Relaxed surfaces of K2HfReO6 (Fm-3m)

Miller indices refer to the conventional cell with roughly a = 8.0 Å. A slab's termination, or an adsorbate's site, needn't be the most stable one. Unless it was free, the lattice is the bulk crystal's, which may come from another functional.

A (100) slab (3 Hf, 6 K, 18 O and 3 Re atoms), relaxed in r2SCAN+rVV10 with the first 10 atoms held:
30
Lattice="5.6327 0 0 0 5.6327 0 0 0 25.6027" pbc="T T F"
K 2.816 0 11.848
K 0 2.816 11.848
O 2.816 2.816 11.763
O 0 0 11.934
Re 0 0 13.84
O 1.348 1.348 13.84
O 4.285 1.348 13.84
Hf 2.816 2.816 13.84
O 1.348 4.285 13.84
O 4.285 4.285 13.84
K 2.816 0 7.721
K 0 2.816 7.721
O 0 0 7.809
O 2.816 2.816 8.003
Hf 0 0 9.712
Re 2.816 2.816 9.799
O 1.482 1.482 9.865
O 4.151 1.482 9.865
O 1.482 4.151 9.865
O 4.151 4.151 9.865
O 0 0 15.836
K 2.816 0 15.847
K 0 2.816 15.847
O 2.816 2.816 15.934
Hf 0 0 17.776
Re 2.816 2.816 17.757
O 1.472 1.472 17.923
O 4.161 1.472 17.923
O 1.472 4.161 17.923
O 4.161 4.161 17.923

A (100) slab (3 Hf, 6 K, 18 O and 3 Re atoms), relaxed in r2SCAN+rVV10:
30
Lattice="5.6327 0 0 0 5.6327 0 0 0 27.5088" pbc="T T F"
K 2.816 0 7.777
O 0 0 7.865
Re 0 0 9.634
O 1.388 1.359 9.678
O 4.244 1.359 9.678
O 1.388 4.274 9.678
O 4.244 4.274 9.678
Hf 2.816 2.816 9.924
O 0 0 11.598
K 2.816 0 11.749
K 0 2.816 11.716
O 2.816 2.816 11.824
Hf 0 0 13.754
O 1.466 1.467 13.754
O 4.167 1.467 13.754
Re 2.816 2.816 13.754
O 1.466 4.166 13.754
O 4.167 4.166 13.754
O 2.816 2.816 15.685
K 2.816 0 15.76
K 0 2.816 15.793
O 0 0 15.91
Hf 2.816 2.816 17.585
O 1.388 1.359 17.831
O 4.244 1.359 17.831
O 1.388 4.274 17.831
O 4.244 4.274 17.831
Re 0 0 17.875
O 0 0 19.643
K 2.816 0 19.731

A (311) slab (5 Hf, 10 K, 30 O and 5 Re atoms), relaxed in r2SCAN+rVV10 with the first 16 atoms held:
50
Lattice="5.6327 0 0 -2.8164 9.3408 0 0 0 27.569" pbc="T T F"
Re 2.816 7.642 12.009
K 2.816 4.246 12.609
O -1.469 8.862 12.584
O 1.469 8.862 12.584
O 0 4.209 12.687
Hf 2.816 0.849 13.21
O 2.816 6.83 13.733
O 1.348 2.178 13.836
O 4.285 2.178 13.836
K 0 6.793 13.81
Re 0 3.397 14.411
K 0 0 15.011
O -1.348 4.616 14.985
O 1.348 4.616 14.985
O 0 9.304 15.088
Hf 2.816 5.944 15.612
O 2.816 8.384 7.212
K 0.001 3.712 7.567
O 2.817 3.524 7.989
K 2.817 6.134 8.515
Hf 0.001 0.213 8.608
O 1.519 1.43 8.904
O 4.116 1.431 8.904
O 0 5.93 8.947
Re 2.817 2.69 9.547
K 0 8.475 10.091
O 1.468 3.761 10.234
O 4.165 3.761 10.236
O 2.817 8.463 10.26
Hf 0 5.192 10.681
O 2.817 1.704 11.277
K 0.001 1.77 11.446
O -1.48 6.465 11.433
O 1.48 6.465 11.432
K 2.835 2.476 16.065
O 0.017 2.602 16.201
O -1.375 7.27 16.233
O 1.347 7.25 16.255
Re -0.017 8.459 16.878
O 1.433 0.394 17.366
O 4.222 0.34 17.459
O 2.869 4.987 17.519
K -0.09 5.187 17.489
Hf -0.019 1.691 17.909
O -0.061 7.705 18.468
O 4.066 2.925 18.626
K 2.708 7.444 18.848
Re 2.453 3.799 18.938
O 1.375 2.4 19.353
O 1.739 5.068 19.869

A (210) slab (6 Hf, 12 K, 36 O and 6 Re atoms), relaxed in r2SCAN+rVV10:
60
Lattice="7.9659 0 0 -3.9829 8.9061 0 0 0 26.2473" pbc="T T F"
O 3.975 4.602 7.112
K 2.035 8.313 7.676
O 1.93 5.371 8.524
O -1.999 5.286 8.648
Re 3.977 5.347 8.647
O -0.128 1.092 8.653
O 4.063 0.819 8.841
Hf -0.025 5.467 8.951
K 2.027 2.565 9.182
O 3.96 7.094 9.223
K 5.945 2.665 9.498
O 0.005 7.213 9.64
Hf 0.026 0.107 10.242
O 3.912 4.372 10.235
O 2.097 0.048 10.476
Re 3.992 0.096 10.456
O 0.029 4.386 10.525
O 1.923 8.885 10.514
O 3.997 1.731 11.349
O 0.006 1.849 11.418
K -2.017 6.285 11.374
K 2.019 6.272 11.367
O 6.056 3.572 12.213
O -0.01 8.045 12.17
Re 0.001 3.498 12.301
O 1.901 3.55 12.26
Hf 3.97 3.574 12.26
O 4.009 7.939 12.272
K 1.971 0.892 13.125
K 5.995 0.889 13.122
O 0.001 5.266 13.103
O 3.982 5.422 13.145
Re 3.982 7.189 13.946
O -0.026 2.748 13.975
O -2.073 7.115 14.034
Hf 0.013 7.113 13.988
O 2.082 7.137 13.987
O 3.993 2.643 14.077
O 3.977 8.838 14.829
O 3.969 0.05 14.898
K -1.966 4.402 14.873
K 1.964 4.415 14.88
O 2.06 1.803 15.733
O 3.954 6.302 15.722
Re 3.974 1.686 15.792
O 5.869 1.733 15.771
Hf -0.026 1.675 16.005
O 0.071 6.315 16.012
O 3.978 3.474 16.607
K -1.963 8.022 16.75
O 0.023 3.593 17.024
K 1.955 8.122 17.066
Hf 4.008 5.22 17.296
O 3.903 0.962 17.407
O 0.128 0.69 17.594
Re 0.006 5.34 17.6
O -1.984 5.401 17.599
O 2.053 5.316 17.723
K 1.948 2.374 18.571
O 0.008 6.085 19.135

A (211) slab (7 Hf, 14 K, 42 O and 7 Re atoms), relaxed in r2SCAN+rVV10:
70
Lattice="5.6327 0 0 0 13.7973 0 0 0 27.0119" pbc="T T F"
O 0.037 13.151 7.203
K 5.529 10.617 7.467
O 0.955 6.081 7.734
K 0.089 3.603 8.26
O 3.144 10.69 8.678
O 2.866 3.467 8.811
O 1.245 8.563 8.842
Hf 0.006 0.084 8.868
Re 0.201 7.101 8.911
O 4.134 1.243 9.414
O 1.5 1.266 9.394
O 4.274 7.961 9.463
Hf 2.861 9.423 9.972
O 5.459 5.68 10.072
Re 2.822 2.394 10.201
K 2.825 5.756 10.218
O 0.01 12.502 10.291
K 2.825 12.701 10.254
O 1.451 3.408 11.032
O 4.163 3.373 11.088
O 1.377 10.39 11.13
O 4.317 10.364 11.195
O 2.799 1.197 11.784
K 0 1.167 11.921
Hf 5.62 4.604 11.864
Re 0.014 11.444 11.891
O 2.797 7.957 12.004
K 5.627 8.089 11.981
O 1.348 12.593 12.643
O 4.304 12.601 12.639
O 1.447 5.789 12.694
O 4.178 5.796 12.702
Hf 2.816 0 13.506
O 5.606 3.386 13.544
K 2.805 3.466 13.52
Re 2.816 6.899 13.506
K 2.828 10.332 13.492
O 0.027 10.411 13.468
O 1.455 8.002 14.31
O 4.186 8.009 14.317
O 1.329 1.196 14.373
O 4.285 1.204 14.369
K 0.006 5.708 15.03
O 2.836 5.84 15.008
Re 5.618 2.353 15.121
Hf 0.013 9.193 15.148
K 0 12.63 15.091
O 2.834 12.6 15.228
O 1.315 3.434 15.817
O 4.256 3.407 15.882
O 1.47 10.424 15.924
O 4.182 10.389 15.98
O 5.623 1.295 16.721
K 2.808 1.096 16.758
K 2.807 8.041 16.794
Re 2.811 11.403 16.811
O 0.173 8.117 16.94
Hf 2.771 4.374 17.04
O 1.358 5.836 17.549
O 4.133 12.531 17.618
O 1.498 12.554 17.598
Re 5.432 6.696 18.101
Hf 5.626 13.713 18.144
O 4.388 5.234 18.17
O 2.767 10.33 18.201
O 2.489 3.107 18.334
K 5.544 10.195 18.752
O 4.678 7.716 19.278
K 0.104 3.18 19.545
O 5.596 0.646 19.809
